Relaxed structures: Fm-3m Pt(110) on Pn-3m Ag2O(110)

3 cells of Pt(110) on 1 of Ag2O(110), with [1-1-2] along [001]; the film is strained by −1.9% and −1.9% in the plane and +3.4% along its normal. The learned potential PET-MAD placed the film on the substrate, for up to three pairs of terminations. DFT then relaxed up to 6 Å on each side of the interface, with the rest of the substrate held and the rest of the film rigid, and the same atoms of each slab alone.

The interface (28 Ag, 14 O and 27 Pt atoms), relaxed in r2SCAN+rVV10:
69
Lattice="4.7286 0 0 0 6.6872 0 0 0 48" pbc="T T F"
Ag 2.149 0.013 6.787
O 0.094 0.017 7.456
O 2.53 3.36 7.543
Ag 3.848 1.828 7.732
Ag 3.861 4.883 7.72
Ag 1.35 3.36 9.202
Ag 1.008 0.007 9.367
O 0.085 3.356 10.849
O 2.38 0.013 10.933
Ag 3.593 1.687 10.904
Ag 3.591 5.024 10.911
Ag 1.182 0 12.586
Ag 1.182 3.344 12.586
O 0 0 14.258
Ag 3.546 1.672 14.258
O 2.364 3.344 14.258
Ag 3.546 5.015 14.258
Ag 1.182 0 15.929
Ag 1.182 3.344 15.929
O 2.364 0 17.601
Ag 3.546 1.672 17.601
O 0 3.344 17.601
Ag 3.546 5.015 17.601
Ag 1.182 0 19.273
Ag 1.182 3.344 19.273
O 0 0 20.945
Ag 3.546 1.672 20.945
O 2.364 3.344 20.945
Ag 3.546 5.015 20.945
Ag 1.182 0 22.617
Ag 1.182 3.344 22.617
O 2.533 6.665 24.143
Ag 3.623 1.753 24.154
Ag 3.682 4.981 24.246
O 0.192 3.356 24.44
Ag 1.066 0.366 25.553
Ag 0.781 3.94 26.38
O 4.179 1.031 26.66
Ag 3.223 5.986 27.314
Ag 3.118 2.589 27.671
O 2.04 4.411 28.016
Ag 0.873 0.777 28.38
Pt 3.113 0.607 29.889
Pt 4.677 2.849 29.948
Pt 1.488 5.024 29.861
Pt 3.87 5.057 31.212
Pt 0.743 0.592 31.251
Pt 2.317 2.82 31.264
Pt 3.112 0.596 32.716
Pt 4.677 2.832 32.738
Pt 1.526 5.056 32.657
Pt 0.75 0.592 34.112
Pt 2.315 2.839 34.129
Pt 3.889 5.065 34.114
Pt 3.103 0.602 35.561
Pt 4.679 2.831 35.561
Pt 1.527 5.06 35.561
Pt 0.739 0.602 36.979
Pt 2.315 2.831 36.979
Pt 3.891 5.06 36.979
Pt 3.103 0.602 38.423
Pt 4.679 2.831 38.423
Pt 1.527 5.06 38.423
Pt 0.741 0.599 39.929
Pt 2.317 2.828 39.929
Pt 3.893 5.057 39.929
Pt 3.107 0.6 41.191
Pt 4.683 2.829 41.191
Pt 1.531 5.058 41.191

The slab of Pn-3m Ag2O(110) alone (28 Ag and 14 O atoms), relaxed in r2SCAN+rVV10:
42
Lattice="4.7286 0 0 0 6.6872 0 0 0 35.84" pbc="T T F"
Ag 2.149 0.013 7.111
O 0.094 0.017 7.78
O 2.53 3.36 7.867
Ag 3.861 4.883 8.044
Ag 3.848 1.828 8.056
Ag 1.35 3.36 9.526
Ag 1.008 0.007 9.69
Ag 3.593 1.687 11.228
O 0.085 3.356 11.173
Ag 3.591 5.024 11.235
O 2.38 0.013 11.257
Ag 1.182 0 12.909
Ag 1.182 3.344 12.909
O 0 0 14.581
Ag 3.546 1.672 14.581
O 2.364 3.344 14.581
Ag 3.546 5.015 14.581
Ag 1.182 0 16.253
Ag 1.182 3.344 16.253
O 2.364 0 17.925
Ag 3.546 1.672 17.925
O 0 3.344 17.925
Ag 3.546 5.015 17.925
Ag 1.182 0 19.597
Ag 1.182 3.344 19.597
O 0 0 21.268
Ag 3.546 1.672 21.268
O 2.364 3.344 21.268
Ag 3.546 5.015 21.268
Ag 1.182 0 22.94
Ag 1.182 3.344 22.94
Ag 3.574 1.661 24.602
Ag 3.57 5.005 24.604
O 2.353 6.679 24.614
O 0.06 3.335 24.655
Ag 0.98 6.676 26.175
Ag 1.365 3.325 26.271
Ag 3.853 1.782 27.743
Ag 3.863 4.849 27.737
O 2.543 3.32 27.938
O 0.096 6.662 28.115
Ag 2.163 6.649 28.742

The strained slab of Fm-3m Pt(110) alone (27 Pt atoms), relaxed in r2SCAN+rVV10:
27
Lattice="4.7286 0 0 0 6.6872 0 0 0 25.6" pbc="T T F"
Pt 3.103 0.613 7.21
Pt 4.679 2.842 7.21
Pt 1.527 5.071 7.21
Pt 0.739 0.613 8.46
Pt 2.315 2.842 8.46
Pt 3.891 5.071 8.46
Pt 3.103 0.613 9.974
Pt 4.679 2.842 9.974
Pt 1.527 5.071 9.974
Pt 0.738 0.613 11.365
Pt 2.314 2.842 11.365
Pt 3.891 5.071 11.365
Pt 3.102 0.613 12.805
Pt 4.679 2.842 12.805
Pt 1.526 5.071 12.805
Pt 0.738 0.613 14.223
Pt 2.314 2.842 14.223
Pt 3.89 5.071 14.223
Pt 3.102 0.613 15.667
Pt 4.678 2.842 15.667
Pt 1.526 5.071 15.667
Pt 0.74 0.611 17.173
Pt 2.317 2.84 17.173
Pt 3.893 5.069 17.173
Pt 3.106 0.611 18.435
Pt 4.682 2.841 18.435
Pt 1.53 5.069 18.435
